Relaxed structures: P63/m Si3N4(11-20) on P21/c SrNb2O6(101)

2 cells of Si3N4(11-20) on 1 of SrNb2O6(101), with [0001] along [010]; the film is strained by +2.3% and −3.8% in the plane and +0.1% along its normal. The learned potential PET-MAD placed the film on the substrate, for up to three pairs of terminations. DFT then relaxed up to 6 Å on each side of the interface, with the rest of the substrate held and the rest of the film rigid, and the same atoms of each slab alone.

The strained slab of P63/m Si3N4(11-20) alone (80 N and 60 Si atoms), relaxed in r2SCAN+rVV10:
140
Lattice="5.5864 0 0 0 13.4617 0 0 0 33.6" pbc="T T F"
N 2.14 4.782 6.781
N 4.934 4.781 6.781
Si 0.744 4.31 7.396
Si 3.537 4.31 7.396
N 0.744 2.403 7.683
N 3.537 2.403 7.683
N 0.744 11.638 8.027
N 3.537 11.638 8.028
Si 2.141 1.603 8.112
Si 4.934 1.603 8.112
Si 2.141 11.949 8.763
Si 4.934 11.949 8.763
N 2.141 0.362 9.184
N 4.934 0.362 9.184
N 0.743 4.687 9.26
N 3.537 4.687 9.26
Si 0.744 6.114 10.078
Si 3.537 6.113 10.078
N 2.14 7.041 10.303
N 4.934 7.041 10.303
N 2.14 11.381 10.531
N 4.933 11.381 10.531
Si 0.743 3.608 10.557
Si 3.537 3.608 10.557
N 2.14 2.663 10.716
N 4.933 2.662 10.716
Si 2.14 0.876 10.778
Si 4.934 0.876 10.778
Si 0.744 10.929 11.347
Si 3.537 10.929 11.347
Si 2.14 8.212 11.632
Si 4.934 8.212 11.632
N 0.744 9.153 11.591
N 3.537 9.153 11.591
N 0.744 0.48 11.655
N 3.537 0.48 11.655
N 0.745 4.959 11.829
N 3.538 4.958 11.829
Si 2.141 5.394 12.802
Si 4.934 5.394 12.802
N 2.14 7.091 12.993
N 4.934 7.091 12.993
N 0.745 11.532 13.008
N 3.537 11.532 13.008
Si 0.743 13.252 13.207
Si 3.536 13.252 13.207
N 2.139 0.316 14.042
N 4.932 0.316 14.042
N 2.142 4.589 14.342
N 4.935 4.589 14.342
N 2.144 9.487 14.403
N 4.937 9.487 14.403
Si 0.747 10.481 14.372
Si 3.54 10.481 14.372
Si 2.141 7.753 14.584
Si 4.934 7.753 14.584
Si 0.746 4.105 15.2
Si 3.539 4.105 15.2
Si 2.14 1.376 15.413
Si 4.933 1.376 15.413
N 0.744 2.371 15.383
N 3.537 2.371 15.383
N 0.744 7.266 15.441
N 3.538 7.266 15.441
N 0.745 11.546 15.739
N 3.538 11.546 15.739
Si 2.141 12.067 16.576
Si 4.935 12.067 16.576
N 2.14 0.33 16.795
N 4.933 0.33 16.795
N 0.745 4.796 16.79
N 3.538 4.796 16.79
Si 0.743 6.522 17.008
Si 3.536 6.522 17.008
N 2.139 7.047 17.842
N 4.932 7.047 17.842
N 2.142 11.319 18.142
N 4.935 11.319 18.142
N 2.144 2.756 18.204
N 4.937 2.756 18.204
Si 0.747 3.75 18.173
Si 3.54 3.75 18.173
Si 2.141 1.022 18.384
Si 4.934 1.022 18.384
Si 0.746 10.836 19
Si 3.539 10.836 19
N 0.744 0.535 19.241
N 3.538 0.535 19.241
Si 2.14 8.107 19.213
Si 4.933 8.107 19.213
N 0.744 9.102 19.183
N 3.537 9.102 19.183
N 0.745 4.815 19.54
N 3.538 4.815 19.54
Si 2.141 5.336 20.377
Si 4.935 5.336 20.377
N 2.14 7.061 20.596
N 4.933 7.061 20.596
N 0.745 11.527 20.59
N 3.538 11.527 20.59
Si 0.745 13.215 20.775
Si 3.538 13.215 20.775
N 2.141 0.185 21.752
N 4.934 0.185 21.752
N 2.14 4.67 21.942
N 4.933 4.67 21.942
Si 0.746 10.406 21.947
Si 3.539 10.406 21.947
N 2.142 9.459 22.017
N 4.935 9.459 22.017
Si 2.14 7.684 22.232
Si 4.933 7.684 22.232
N 0.743 2.483 22.84
N 3.536 2.483 22.84
Si 0.744 4.257 22.795
Si 3.537 4.257 22.795
Si 2.14 1.541 22.996
Si 4.933 1.541 22.996
N 0.744 7.232 23.064
N 3.537 7.232 23.064
N 0.744 11.577 23.282
N 3.537 11.577 23.282
Si 2.141 12.508 23.479
Si 4.934 12.508 23.479
N 2.135 0.474 24.304
N 4.928 0.474 24.304
N 0.739 4.782 24.394
N 3.532 4.782 24.394
Si 0.742 6.642 24.796
Si 3.535 6.642 24.796
Si 0.739 3.549 25.481
Si 3.533 3.549 25.481
N 2.138 6.931 25.553
N 4.931 6.931 25.553
N 2.136 2.747 25.89
N 4.929 2.747 25.89
Si 2.135 0.81 26.156
Si 4.928 0.81 26.156
N 0.738 0.344 26.775
N 3.532 0.344 26.775

The interface (80 N, 24 Nb, 72 O, 60 Si and 12 Sr atoms), relaxed in r2SCAN+rVV10:
248
Lattice="5.5864 0 0 0 13.4617 0 0 0 53.76" pbc="T T F"
O 3.034 0.455 6.882
O 4.657 6.915 7.305
O 0.658 4.103 7.725
O 3.691 10.935 7.822
O 1.752 8.815 7.914
Nb 2.613 1.32 8.322
Sr 2.811 5.279 8.305
O 3.663 2.916 8.381
Nb 0.166 7.807 8.389
O 0.697 1.449 8.569
Sr 5.271 12.523 8.816
Nb 2.904 9.946 9.049
Nb 5.558 3.25 9.119
O 4.668 8.914 9.392
O 0.957 6.524 9.451
O 3.136 0.128 9.64
O 1.516 11.08 9.75
O 4.479 4.789 10.056
O 1.304 3.925 10.319
O 3.954 11.172 10.548
O 2.469 8.633 10.836
O 4.81 2.101 10.935
Nb 0.229 5.597 11.228
O 0.781 13.227 11.156
Nb 2.584 12.289 11.254
Sr 0.175 9.726 11.583
O 4.845 7.161 11.676
O 2.072 6.016 11.864
Sr 3.04 3.604 12.036
Nb 5.392 0.97 12.263
Nb 2.94 7.653 12.334
O 3.576 13.447 12.353
O 1.998 11.125 12.596
O 5.401 4.557 12.704
O 1.228 2.045 12.966
O 4.015 9.247 13.29
O 1.571 8.473 13.393
O 4.359 2.213 13.717
O 0.185 13.163 13.979
O 3.589 6.595 14.087
O 2.009 4.271 14.349
Nb 2.64 10.111 14.321
Nb 0.193 3.32 14.383
Sr 2.595 0.672 14.671
O 3.548 11.686 14.849
O 0.755 10.549 14.976
Sr 5.388 8.102 15.154
Nb 2.986 5.454 15.442
O 4.802 4.503 15.476
Nb 5.433 12.124 15.504
O 0.795 2.179 15.738
O 2.978 9.072 15.846
O 1.566 6.56 16.108
O 4.364 0.301 16.432
O 1.222 12.988 16.535
O 4.021 6.729 16.859
O 2.608 4.217 17.121
O 4.791 11.11 17.229
Nb 0.153 1.165 17.463
Nb 2.6 7.836 17.524
O 0.784 8.787 17.491
Sr 0.198 5.188 17.813
O 4.831 2.741 17.991
O 2.038 1.603 18.118
Sr 2.991 12.617 18.296
Nb 2.946 3.179 18.646
O 3.577 9.018 18.618
Nb 5.394 9.97 18.584
O 1.998 6.695 18.88
O 5.401 0.127 18.988
O 1.228 11.076 19.25
O 4.015 4.817 19.574
O 1.571 4.043 19.677
O 4.359 11.245 20.001
O 3.599 2.161 20.347
O 0.2 8.73 20.279
Nb 2.631 5.646 20.625
O 1.994 13.304 20.637
Nb 0.188 12.371 20.661
Sr 2.559 9.645 20.95
O 3.529 7.268 21.063
O 0.717 6.084 21.268
Sr 5.366 3.627 21.39
Nb 2.955 1.078 21.728
O 4.803 0.067 21.754
Nb 5.367 7.644 21.753
O 3.045 4.683 22.135
O 0.822 11.202 22.081
O 1.537 2.147 22.355
O 4.347 9.343 22.627
O 1.125 8.46 22.904
O 3.986 2.292 23.157
O 2.564 13.341 23.372
O 4.594 6.798 23.516
O 0.789 4.372 23.646
Nb 0.108 10.111 23.626
Nb 2.553 3.374 23.931
Sr 0.16 0.796 24.124
O 4.708 11.711 24.119
O 2.047 10.29 24.476
Nb 5.237 5.482 24.624
Nb 2.845 11.992 24.593
O 3.591 4.574 25.05
O 1.851 2.275 25.095
Sr 2.434 7.923 25.449
O 5.209 9.296 25.384
O 1.306 12.693 25.614
O 0.633 6.354 25.806
Si 5.228 9.625 27.003
Si 3.801 12.3 27.055
Si 1.032 12.28 27.182
N 5.213 11.329 27.26
N 2.427 11.367 27.586
N 3.823 8.948 27.706
N 1.039 8.962 27.718
N 3.826 0.223 28.009
N 0.999 0.218 28.073
Si 2.434 9.823 28.172
Si 2.421 0.718 28.914
Si 5.197 0.729 28.935
N 2.431 2.369 29.144
N 5.184 2.383 29.145
N 1.054 6.544 29.134
N 3.78 6.54 29.12
Si 0.955 8.176 29.339
Si 3.896 8.171 29.344
N 2.428 9.117 29.881
N 5.217 8.916 30.139
N 2.419 13.213 30.398
N 5.202 13.225 30.41
Si 1.021 5.611 30.566
Si 3.805 5.61 30.558
Si 2.413 2.942 30.734
Si 5.202 2.951 30.737
N 2.413 4.661 30.731
N 5.206 4.671 30.722
Si 1.016 12.779 31.277
Si 3.812 12.776 31.285
N 1.014 11.015 31.424
N 3.822 11.014 31.43
Si 5.211 10.012 31.514
Si 2.418 10.065 31.516
N 1.014 2.412 31.573
N 3.809 2.418 31.581
N 1.019 6.793 31.864
N 3.806 6.797 31.856
Si 2.413 7.249 32.709
Si 5.206 7.26 32.707
N 2.413 8.99 32.863
N 5.206 8.99 32.904
N 1.018 13.416 32.891
N 3.808 13.417 32.895
Si 1.014 1.692 33.119
Si 3.808 1.692 33.119
N 2.41 2.217 33.954
N 5.204 2.217 33.954
N 2.414 6.489 34.254
N 5.207 6.489 34.254
N 2.416 11.387 34.316
N 5.209 11.387 34.316
Si 1.019 12.382 34.285
Si 3.812 12.382 34.285
Si 2.412 9.653 34.496
Si 5.206 9.653 34.496
Si 1.018 6.006 35.112
Si 3.811 6.006 35.112
Si 2.412 3.277 35.325
Si 5.205 3.277 35.325
N 1.015 4.272 35.295
N 3.808 4.272 35.295
N 1.016 9.166 35.353
N 3.809 9.166 35.353
N 1.016 13.447 35.652
N 3.81 13.447 35.652
Si 2.413 0.506 36.489
Si 5.206 0.506 36.489
N 2.412 2.231 36.708
N 5.205 2.231 36.708
N 1.017 6.697 36.702
N 3.81 6.697 36.702
Si 1.014 8.422 36.92
Si 3.808 8.422 36.92
N 2.41 8.948 37.755
N 5.204 8.948 37.755
N 2.416 4.657 38.116
N 5.209 4.657 38.116
Si 1.019 5.651 38.085
Si 3.812 5.651 38.085
N 2.414 13.22 38.055
N 5.207 13.22 38.055
Si 2.412 2.922 38.297
Si 5.206 2.922 38.297
Si 1.018 12.737 38.913
Si 3.811 12.737 38.913
Si 2.412 10.008 39.126
Si 5.205 10.008 39.126
N 1.015 11.002 39.096
N 3.808 11.002 39.096
N 1.016 2.436 39.154
N 3.809 2.436 39.154
N 1.016 6.716 39.453
N 3.81 6.716 39.453
Si 2.413 7.237 40.289
Si 5.206 7.237 40.289
N 2.412 8.961 40.508
N 5.205 8.961 40.508
N 1.017 13.428 40.503
N 3.81 13.428 40.503
Si 1.016 1.702 40.723
Si 3.81 1.702 40.723
N 2.413 2.203 41.547
N 5.206 2.203 41.547
N 2.412 6.473 41.827
N 5.205 6.473 41.827
N 2.413 11.382 41.877
N 5.206 11.382 41.877
Si 1.016 12.361 41.855
Si 3.809 12.361 41.855
Si 2.41 9.655 42.104
Si 5.204 9.655 42.104
Si 1.016 5.993 42.72
Si 3.809 5.993 42.72
N 1.017 4.262 42.865
N 3.81 4.262 42.865
Si 2.413 3.281 42.965
Si 5.207 3.281 42.965
N 1.014 9.245 42.985
N 3.807 9.245 42.985
N 1.014 13.355 43.287
N 3.807 13.355 43.287
Si 2.41 0.61 43.992
Si 5.203 0.61 43.992
N 2.414 2.227 44.309
N 5.207 2.227 44.309
N 1.008 6.702 44.259
N 3.801 6.702 44.259
Si 1.012 8.351 44.502
Si 3.806 8.351 44.502
N 2.408 8.912 45.369
N 5.201 8.912 45.369
N 2.411 13.144 45.622
N 5.205 13.144 45.622
Si 1.016 12.362 46.019
Si 3.809 12.362 46.019
Si 2.409 9.759 46.842
Si 5.202 9.759 46.842
N 1.013 10.903 46.789
N 3.807 10.903 46.789

The strained slab of P63/m Si3N4(11-20) alone (80 N and 60 Si atoms), relaxed in r2SCAN+rVV10:
140
Lattice="5.5864 0 0 0 13.4617 0 0 0 33.6" pbc="T T F"
N 2.399 11.441 6.756
Si 0.818 12.352 6.886
Si 3.981 12.352 6.886
Si 2.4 9.853 7.36
N 5.193 11.323 7.591
N 1.048 9.032 7.803
N 3.752 9.032 7.803
N 1.017 0.153 7.972
N 3.782 0.153 7.972
Si 5.193 9.81 8.201
Si 2.399 0.659 8.863
Si 5.192 0.66 8.871
N 2.399 2.305 9.123
N 5.192 2.305 9.123
N 0.973 6.518 9.118
N 3.824 6.518 9.118
Si 1.078 8.135 9.392
Si 3.72 8.135 9.393
N 5.192 9.066 9.909
N 2.399 8.873 10.188
N 2.4 13.161 10.358
N 5.193 13.165 10.364
Si 0.999 5.562 10.537
Si 3.799 5.562 10.537
Si 2.399 2.892 10.707
Si 5.192 2.889 10.709
N 2.399 4.617 10.688
N 5.192 4.612 10.7
Si 1.005 12.742 11.255
Si 3.794 12.742 11.254
N 1.009 10.981 11.427
N 3.79 10.981 11.427
Si 2.399 9.985 11.536
Si 5.192 10.031 11.521
N 1.003 2.367 11.557
N 3.794 2.368 11.557
N 1 6.746 11.847
N 3.799 6.746 11.847
Si 2.4 7.215 12.693
Si 5.193 7.204 12.695
N 2.399 8.946 12.903
N 5.192 8.946 12.855
N 1.004 13.377 12.872
N 3.796 13.377 12.872
Si 1.002 1.653 13.106
Si 3.795 1.653 13.106
N 2.397 2.178 13.941
N 5.191 2.178 13.941
N 2.401 6.45 14.241
N 5.194 6.45 14.241
N 2.403 11.348 14.303
N 5.196 11.348 14.303
Si 1.006 12.343 14.271
Si 3.799 12.343 14.271
Si 2.4 9.614 14.483
Si 5.193 9.614 14.483
Si 1.005 5.967 15.099
Si 3.798 5.967 15.099
Si 2.399 3.238 15.312
Si 5.192 3.238 15.312
N 1.002 4.233 15.282
N 3.796 4.233 15.282
N 1.003 9.127 15.34
N 3.796 9.127 15.34
N 1.004 13.408 15.639
N 3.797 13.408 15.639
Si 2.4 0.467 16.476
Si 5.193 0.467 16.476
N 2.399 2.192 16.694
N 5.192 2.192 16.694
N 1.004 6.658 16.689
N 3.797 6.658 16.689
Si 1.002 8.383 16.907
Si 3.795 8.383 16.907
N 2.397 8.909 17.741
N 5.191 8.909 17.741
N 2.401 13.181 18.042
N 5.194 13.181 18.042
N 2.403 4.617 18.103
N 5.196 4.617 18.103
Si 1.006 5.612 18.072
Si 3.799 5.612 18.072
Si 2.4 2.883 18.283
Si 5.193 2.883 18.283
Si 1.005 12.698 18.9
Si 3.798 12.698 18.9
N 1.003 2.397 19.14
N 3.796 2.397 19.14
Si 2.399 9.969 19.113
Si 5.192 9.969 19.113
N 1.002 10.963 19.082
N 3.796 10.963 19.082
N 1.004 6.677 19.439
N 3.797 6.677 19.439
Si 2.4 7.198 20.276
Si 5.193 7.198 20.276
N 2.399 8.922 20.495
N 5.192 8.922 20.495
N 1.004 13.389 20.489
N 3.797 13.389 20.489
Si 1.004 1.663 20.71
Si 3.797 1.663 20.71
N 2.4 2.164 21.534
N 5.193 2.164 21.534
N 2.399 6.434 21.814
N 5.192 6.434 21.814
Si 1.003 12.322 21.842
Si 3.796 12.322 21.842
N 2.4 11.343 21.864
N 5.193 11.343 21.864
Si 2.398 9.616 22.09
Si 5.191 9.616 22.09
Si 1.003 5.954 22.706
Si 3.796 5.954 22.706
N 1.004 4.223 22.852
N 3.797 4.223 22.852
Si 2.401 3.242 22.952
Si 5.194 3.242 22.952
N 1.001 9.206 22.971
N 3.794 9.206 22.971
N 1.001 13.316 23.274
N 3.794 13.316 23.274
Si 2.397 0.571 23.979
Si 5.191 0.571 23.979
N 0.995 6.663 24.246
N 3.788 6.663 24.246
N 2.401 2.188 24.296
N 5.194 2.188 24.296
Si 0.999 8.312 24.489
Si 3.793 8.312 24.489
N 2.395 8.873 25.356
N 5.188 8.873 25.356
N 2.398 13.105 25.608
N 5.192 13.105 25.608
Si 1.003 12.323 26.006
Si 3.796 12.323 26.006
Si 2.396 9.72 26.828
Si 5.189 9.72 26.828
N 1 10.864 26.776
N 3.794 10.864 26.776
